Relaxed surfaces of Th2MnAl3 (P63/mmc)

Miller indices refer to the conventional cell with roughly a = 5.7 Å, c = 9.2 Å. A slab's termination, or an adsorbate's site, needn't be the most stable one. Unless it was free, the lattice is the bulk crystal's, which may come from another functional.

A (10-10) slab (18 Al, 6 Mn and 12 Th atoms, net moment 20.8 μB), relaxed in r2SCAN:
36
Lattice="5.6963 0 0 0 9.0641 0 0 0 28.7856" pbc="T T F"
Th 0 5.181 7.847
Th 0 8.415 7.847
Al 2.848 6.798 7.869
Al 1.388 2.266 8.706
Al 4.308 2.266 8.706
Mn 2.848 0.034 9.427
Mn 2.848 4.498 9.427
Al 1.407 6.798 10.225
Al 4.29 6.798 10.225
Th 0 0.553 11.113
Al 2.848 2.266 11.121
Th 0 3.979 11.113
Th 2.848 5.1 12.732
Al 0 6.798 12.735
Th 2.848 8.496 12.732
Al 1.44 2.266 13.585
Al 4.256 2.266 13.585
Mn 0 0 14.393
Mn 0 4.532 14.393
Al 1.44 6.798 15.2
Al 4.256 6.798 15.2
Th 2.848 0.568 16.053
Al 0 2.266 16.051
Th 2.848 3.964 16.053
Th 0 5.085 17.673
Al 2.848 6.798 17.665
Th 0 8.511 17.673
Al 1.407 2.266 18.561
Al 4.29 2.266 18.561
Mn 2.848 4.566 19.359
Mn 2.848 9.03 19.359
Al 1.388 6.798 20.08
Al 4.308 6.798 20.08
Th 0 0.649 20.939
Al 2.848 2.266 20.917
Th 0 3.883 20.939

A (11-22) slab (30 Al, 10 Mn and 20 Th atoms, net moment 32.3 μB), relaxed in r2SCAN:
60
Lattice="9.8663 0 0 0 10.7054 0 0 0 27.6774" pbc="T T F"
Al 3.327 0.421 8.096
Th 8.19 1.806 8.744
Th 6.566 7.112 8.762
Al 0.857 10.337 9.038
Al 4.151 4.945 9.099
Al 9.049 4.976 9.052
Al 5.69 10.293 9.064
Mn 4.928 2.269 9.16
Mn 9.812 7.671 9.2
Th 1.616 2.787 9.274
Th 3.303 8.061 9.268
Al 6.588 4.226 10.222
Al 8.179 9.601 10.199
Th 3.248 0.319 11.237
Th 1.651 5.676 11.152
Mn 9.823 0.83 11.373
Al 9.033 3.475 11.385
Mn 4.992 6.175 11.396
Al 5.724 8.81 11.379
Al 4.091 3.492 11.46
Al 0.846 8.855 11.453
Th 6.574 1.247 11.713
Th 8.219 6.621 11.713
Al 1.622 2.739 12.589
Al 3.294 8.066 12.591
Th 8.201 9.517 13.544
Th 6.59 4.155 13.552
Al 9.032 1.96 13.826
Mn 0 4.643 13.839
Al 5.756 7.297 13.813
Mn 4.933 9.996 13.839
Al 4.111 1.99 13.864
Al 0.834 7.327 13.851
Th 3.277 5.132 14.126
Th 1.666 10.475 14.133
Al 6.572 1.221 15.086
Al 8.244 6.548 15.088
Th 1.647 2.666 15.964
Th 3.292 8.039 15.965
Al 9.021 0.432 16.225
Al 5.775 5.795 16.217
Al 4.142 0.477 16.299
Mn 4.874 3.112 16.281
Al 0.834 5.812 16.292
Mn 0.044 8.456 16.304
Th 6.619 8.968 16.44
Th 8.215 3.611 16.526
Al 3.278 5.061 17.456
Al 1.687 10.391 17.478
Th 6.564 1.226 18.41
Th 8.251 6.5 18.404
Mn 0.054 1.615 18.478
Mn 4.938 7.018 18.517
Al 0.817 4.311 18.625
Al 5.715 4.342 18.578
Al 4.176 9.7 18.613
Al 9.009 9.655 18.64
Th 3.3 2.175 18.915
Th 1.676 7.481 18.933
Al 6.54 8.865 19.581

A (11-20) slab (24 Al, 8 Mn and 16 Th atoms, net moment 27.7 μB), relaxed in r2SCAN:
48
Lattice="9.0641 0 0 0 9.8663 0 0 0 27.0218" pbc="T T F"
Al 2.266 4.212 8.065
Al 6.798 5.655 8.065
Th 0.582 1.783 9.226
Th 3.95 1.783 9.226
Th 5.114 8.083 9.226
Th 8.482 8.083 9.226
Al 6.798 3.351 9.411
Mn 0 4.933 9.398
Mn 4.532 4.933 9.398
Al 2.266 6.516 9.411
Al 6.798 0.788 10.51
Al 2.266 9.078 10.51
Al 2.266 4.086 10.761
Al 6.798 5.78 10.761
Mn 0 0 11.994
Mn 4.532 0 11.994
Al 2.266 1.638 11.988
Al 6.798 8.228 11.988
Th 5.087 3.271 12.15
Th 8.509 3.271 12.15
Th 0.555 6.596 12.15
Th 3.977 6.596 12.15
Al 6.798 0.818 13.452
Al 2.266 9.048 13.452
Al 2.266 4.115 13.57
Al 6.798 5.752 13.57
Th 0.555 1.662 14.871
Th 3.977 1.662 14.871
Th 5.087 8.204 14.871
Th 8.509 8.204 14.871
Al 6.798 3.295 15.034
Mn 0 4.933 15.027
Mn 4.532 4.933 15.027
Al 2.266 6.571 15.034
Al 6.798 0.847 16.261
Al 2.266 9.019 16.261
Al 2.266 4.145 16.512
Al 6.798 5.721 16.512
Mn 0 0 17.623
Mn 4.532 0 17.623
Al 2.266 1.583 17.61
Al 6.798 8.284 17.61
Th 5.114 3.15 17.796
Th 8.482 3.15 17.796
Th 0.582 6.716 17.796
Th 3.95 6.716 17.796
Al 6.798 0.721 18.957
Al 2.266 9.145 18.957

A (20-21) slab (30 Al, 10 Mn and 20 Th atoms, net moment 34.6 μB), relaxed in r2SCAN with the first 19 atoms held:
60
Lattice="5.6963 0 0 2.8481 18.7874 0 0 0 26.9752" pbc="T T F"
Th 5.696 7.338 11.48
Mn 2.848 3.078 12.025
Th 2.848 17.605 12.57
Al 2.848 0.458 13.022
Al 4.277 9.854 13.014
Al 7.116 9.854 13.014
Th 5.696 12.8 12.967
Mn 2.848 7.451 13.215
Al 1.419 5.048 13.416
Al 4.277 5.048 13.416
Al 2.848 14.443 13.408
Th 5.696 2.101 13.464
Th 5.696 16.084 13.86
Mn 2.848 11.824 14.405
Th 5.696 7.564 14.95
Th 2.848 2.759 15.347
Al 2.848 9.204 15.402
Al 4.277 18.6 15.394
Al 7.116 18.6 15.394
Th 2.847 0.082 7.983
Th 2.849 14.112 8.243
Al 5.696 1.681 8.253
Al 4.294 11.15 8.39
Al 7.099 11.15 8.39
Mn 5.697 8.769 8.555
Th 2.849 3.295 8.69
Al 1.424 6.341 8.727
Al 4.272 6.341 8.728
Al 5.697 15.74 8.656
Th 2.849 17.351 9.175
Mn 5.697 13.143 9.632
Th 2.848 8.839 10.093
Th 5.696 4.047 10.542
Al 1.431 1.114 10.626
Al 4.265 1.114 10.626
Al 5.696 10.52 10.7
Mn 5.697 17.512 10.829
Al 2.848 5.666 11.012
Al 4.262 15.092 10.996
Al 7.131 15.092 10.997
Th 2.848 12.169 11.114
Mn 2.847 16.178 15.593
Al 5.696 4.389 15.738
Th 5.696 10.89 15.805
Al 4.265 13.805 15.814
Al 7.127 13.805 15.814
Th 2.849 6.081 16.378
Mn 5.696 1.761 16.789
Th 5.695 16.332 17.261
Th 2.847 11.529 17.708
Al 2.847 17.956 17.749
Al 1.417 8.564 17.753
Al 4.279 8.563 17.755
Mn 5.697 6.127 17.896
Al 1.399 3.754 18.052
Al 4.297 3.754 18.052
Th 2.848 0.776 18.164
Al 5.696 13.215 18.216
Th 2.849 14.847 18.455
Mn 5.696 10.545 18.84

A (20-21) slab (60 Al, 20 Mn and 40 Th atoms, net moment 68.7 μB), relaxed in r2SCAN:
120
Lattice="5.6963 0 0 0 37.5748 0 0 0 27.5201" pbc="T T F"
Mn 0 4.38 8.15
Th 2.848 0.071 8.511
Th 0 18.849 8.51
Al 0 1.704 8.752
Th 2.848 14.106 8.813
Al 2.848 20.452 8.768
Th 0 32.905 8.788
Al 1.446 29.952 8.932
Al 4.25 29.952 8.932
Al 1.406 11.153 8.973
Al 4.291 11.153 8.973
Mn 0 8.791 9.129
Mn 2.848 27.569 9.095
Al 1.414 6.359 9.243
Al 4.282 6.359 9.243
Al 0 15.724 9.218
Th 0 22.08 9.201
Al 1.427 25.142 9.25
Al 4.269 25.142 9.25
Al 2.848 34.53 9.197
Th 2.848 3.392 9.268
Th 2.848 17.337 9.71
Th 0 36.162 9.695
Mn 0 13.137 10.208
Mn 2.848 31.941 10.185
Th 2.848 8.828 10.639
Th 0 27.632 10.62
Th 2.848 22.835 11.043
Al 1.416 19.893 11.142
Al 4.28 19.893 11.142
Al 1.431 1.101 11.153
Al 4.266 1.101 11.153
Th 0 4.021 11.178
Al 2.848 29.322 11.241
Al 0 10.527 11.287
Mn 0 17.504 11.37
Mn 2.848 36.302 11.36
Al 0 24.458 11.52
Al 1.411 33.891 11.54
Al 4.285 33.891 11.54
Al 2.848 5.704 11.579
Al 1.437 15.088 11.555
Al 4.259 15.088 11.555
Th 2.848 12.165 11.713
Th 0 30.967 11.665
Th 2.848 26.142 12.032
Th 0 7.351 12.067
Mn 0 21.869 12.512
Mn 2.848 3.083 12.55
Th 2.848 17.608 13.119
Th 0 36.399 13.127
Al 0 19.23 13.538
Al 1.421 28.639 13.54
Al 4.276 28.639 13.54
Th 2.848 31.585 13.537
Al 2.848 0.432 13.561
Al 1.427 9.856 13.61
Al 4.269 9.856 13.61
Th 0 12.804 13.556
Mn 0 26.238 13.735
Mn 2.848 7.451 13.785
Al 1.421 23.833 13.91
Al 4.275 23.833 13.91
Th 0 2.104 13.983
Al 1.427 5.05 13.98
Al 4.269 5.05 13.98
Al 2.848 14.459 13.982
Th 2.848 20.885 13.965
Al 0 33.257 13.959
Th 0 16.081 14.401
Th 2.848 34.865 14.393
Mn 2.848 11.82 15.008
Mn 0 30.606 14.97
Th 0 7.547 15.488
Th 2.848 26.338 15.453
Th 0 21.524 15.807
Th 2.848 2.722 15.855
Al 0 27.985 15.941
Al 2.848 9.231 16
Al 1.411 18.601 15.965
Al 4.286 18.601 15.965
Al 1.437 37.373 15.98
Al 4.259 37.373 15.98
Mn 2.848 16.185 16.15
Al 2.848 23.162 16.233
Mn 0 34.961 16.16
Al 0 4.367 16.279
Th 2.848 29.668 16.342
Al 1.432 13.796 16.378
Al 4.264 13.796 16.378
Al 1.417 32.588 16.367
Al 4.279 32.588 16.367
Th 0 10.854 16.477
Th 2.848 6.057 16.9
Th 0 24.86 16.881
Mn 0 1.748 17.335
Mn 2.848 20.552 17.312
Th 0 16.352 17.81
Th 2.848 35.101 17.825
Al 1.421 8.547 18.271
Al 4.276 8.547 18.271
Th 2.848 11.609 18.319
Al 2.848 17.964 18.302
Al 1.434 27.329 18.277
Al 4.262 27.329 18.277
Th 0 30.297 18.252
Al 0 36.733 18.324
Mn 0 6.12 18.425
Mn 2.848 24.898 18.391
Al 1.442 22.536 18.547
Al 4.254 22.536 18.547
Al 1.402 3.737 18.588
Al 4.294 3.737 18.588
Th 2.848 0.784 18.732
Th 0 19.583 18.708
Al 0 13.236 18.752
Al 2.848 31.985 18.768
Th 2.848 14.84 19.01
Th 0 33.618 19.009
Mn 2.848 29.309 19.37
